Relaxed structures from a DFT study of the aqueous equilibrium [PtCl2(OH)4]²⁻ + Cl⁻ + H⁺ ⇌ [PtCl3(OH)3]²⁻ + H2O

They can include metastable forms and fragments. Learned potentials proposed many of the starting structures.

A dissolved species (3 Cl, 3 H, 3 O and 1 Pt atoms, charge -2, singlet), relaxed in B3LYP-D4 in a continuum of water:
10
pbc="F F F"
Pt 0.392 0.108 -0.161
Cl 2.429 0.833 0.846
Cl 1.543 -0.646 -2.112
Cl -0.005 2.236 -1.163
O -0.6 0.641 1.507
O -1.378 -0.528 -0.888
O 0.594 -1.718 0.665
H -1.66 0.167 -1.504
H 0.213 -1.59 1.55
H -1.529 0.498 1.26

A dissolved species (3 Cl, 3 H, 3 O and 1 Pt atoms, charge -2, singlet), relaxed in B3LYP-D4 in a continuum of water:
10
pbc="F F F"
Pt 0.427 0.176 -0.224
Cl 1.715 -1.058 -1.812
Cl 2.395 0.813 0.968
Cl 0.528 2.142 -1.572
O -1.26 -0.433 -1.139
O 0.244 -1.434 0.972
O -0.752 1.153 1.084
H -0.499 -1.915 0.57
H -1.951 0.047 -0.654
H -0.846 0.51 1.806

A dissolved species (3 Cl, 3 H, 3 O and 1 Pt atoms, charge -2, singlet), relaxed in B3LYP-D4 in a continuum of water:
10
pbc="F F F"
Pt -0.291 0.061 -0.021
Cl -0.657 -2.202 -0.605
Cl 0.195 2.278 0.644
Cl -2.622 0.556 -0.099
O 1.69 -0.322 0.005
O -0.11 0.555 -1.983
O -0.423 -0.464 1.942
H -0.374 0.374 2.427
H 1.756 -1.277 -0.158
H 0.838 0.441 -2.153

A dissolved species (3 Cl, 3 H, 3 O and 1 Pt atoms, charge -2, singlet), relaxed in B3LYP-D4 in a continuum of water:
10
pbc="F F F"
Pt -0.042 0.165 0.013
Cl 1.258 2.158 0.193
Cl -1.496 0.935 1.716
Cl 1.445 -0.67 -1.631
O 1.025 -0.838 1.423
O -1.201 1.057 -1.397
O -1.179 -1.483 -0.201
H -0.771 -2.117 0.41
H 1.813 -1.162 0.96
H -0.851 1.956 -1.487

A dissolved species (3 Cl, 3 H, 3 O and 1 Pt atoms, charge -2, singlet), relaxed in B3LYP-D4 in a continuum of water:
10
pbc="F F F"
Pt -0.123 0.003 -0.16
Cl -1.263 -1.922 -0.974
Cl -2.09 1.34 -0.273
Cl 0.561 0.647 -2.349
O -0.569 -0.548 1.729
O 0.872 1.563 0.646
O 1.582 -1.056 0.042
H -1.209 -1.272 1.633
H 0.269 2.318 0.554
H 1.97 -1.073 -0.848

A dissolved species (3 Cl, 3 H, 3 O and 1 Pt atoms, charge -2, singlet), relaxed in B3LYP-D4 in a continuum of water:
10
pbc="F F F"
Pt 0.167 0.035 -0.12
Cl 1.682 1.842 0.218
Cl -1.198 0.753 1.67
Cl 1.428 -0.724 -1.97
O 1.276 -1.125 1.128
O -0.993 1.117 -1.395
O -1.071 -1.54 -0.379
H -1.757 -1.425 0.298
H 2.037 -0.579 1.375
H -1.571 1.646 -0.824

A dissolved species (3 Cl, 3 H, 3 O and 1 Pt atoms, charge -2, singlet), relaxed in B3LYP-D4 in a continuum of water:
10
pbc="F F F"
Pt -0.028 -0.123 -0.123
Cl 0.228 -0.413 -2.473
Cl 0.793 2.092 -0.226
Cl -0.892 -2.313 0.083
O -1.914 0.604 -0.348
O -0.224 0.096 1.876
O 1.848 -0.844 0.192
H 0.065 1.006 2.051
H 1.928 -1.623 -0.379
H -1.804 1.518 -0.653

A dissolved species with 12 outer waters (3 Cl, 27 H, 15 O and 1 Pt atoms, charge -2, singlet), relaxed in B3LYP-D4 in a continuum of water:
46
pbc="F F F"
Pt 1.782 1.192 0.153
Cl 3.136 1.737 2.014
Cl 3.707 0.879 -1.201
Cl 1.606 3.436 -0.546
O 0.128 1.498 1.269
O 0.593 0.587 -1.369
O 1.83 -0.753 0.741
H 0.122 1.359 -1.745
H 2.593 -0.839 1.336
H -0.129 0.636 1.645
O -0.555 -1.367 1.815
H 0.385 -1.246 1.513
H -1.051 -1.238 0.974
O -0.951 -4.086 1.717
H -0.772 -3.124 1.868
H -0.205 -4.549 2.128
O -0.021 3.523 3.096
H 0.127 2.777 2.464
H -0.86 3.923 2.785
O 1.457 -1.015 -3.311
H 1.166 -0.351 -2.621
H 0.637 -1.299 -3.742
O -2.056 2.513 0.118
H -1.219 2.13 0.509
H -2.704 1.771 0.166
O -1.28 2.452 -2.509
H -1.887 1.839 -2.952
H -1.629 2.525 -1.585
O -1.485 -1.052 -0.816
H -1.209 -1.982 -0.995
H -0.699 -0.473 -1.014
O -3.671 0.255 0.116
H -3.847 -0.059 1.016
H -2.925 -0.308 -0.209
O 1.987 -2.675 -1.154
H 1.907 -1.969 -0.458
H 1.852 -2.18 -1.996
O -2.448 4.507 1.94
H -3.222 4.294 2.482
H -2.403 3.785 1.262
O -0.594 -3.679 -1.045
H -0.729 -3.931 -0.104
H 0.356 -3.411 -1.088
O 4.745 -2.22 -0.839
H 4.608 -1.254 -0.856
H 3.832 -2.558 -0.975

A dissolved species with 12 outer waters (3 Cl, 27 H, 15 O and 1 Pt atoms, charge -2, singlet), relaxed in B3LYP-D4 in a continuum of water:
46
pbc="F F F"
Pt 1.039 0.729 0.562
Cl 2.736 0.091 2.093
Cl 2.47 0.34 -1.306
Cl 1.68 3.011 0.686
O -0.184 0.964 2.148
O -0.489 1.202 -0.676
O 0.468 -1.203 0.448
H -0.225 1.963 -1.237
H 0.164 -1.451 1.344
H -1.009 1.381 1.818
O -2.964 -2.389 1.357
H -2.428 -2.643 0.572
H -3.458 -1.596 1.05
O 0.143 3.586 -2.129
H 0.691 3.783 -1.348
H 0.784 3.235 -2.79
O 0.568 -4.501 -1.825
H 0.532 -5.377 -1.412
H 1.262 -4.006 -1.319
O 5.122 1.469 0.387
H 4.519 1.105 1.064
H 4.592 1.383 -0.424
O -4.104 -0.074 0.27
H -5.036 -0.024 0.007
H -3.585 -0.156 -0.577
O -2.426 -0.306 -1.845
H -2.112 -1.228 -1.708
H -1.688 0.238 -1.466
O -1.324 -2.659 -0.912
H -0.786 -3.392 -1.287
H -0.655 -2.07 -0.471
O -2.472 2.146 0.897
H -3.161 1.455 0.801
H -1.799 1.887 0.215
O -0.867 -1.531 3.015
H -1.654 -1.79 2.482
H -0.707 -0.579 2.799
O 1.941 2.316 -3.812
H 2.759 2.811 -3.976
H 2.172 1.685 -3.1
O 2.31 -2.97 -0.361
H 1.67 -2.284 -0.02
H 2.933 -2.462 -0.902
O 0.763 2.662 4.023
H 0.43 2.028 3.333
H 1.384 3.22 3.531
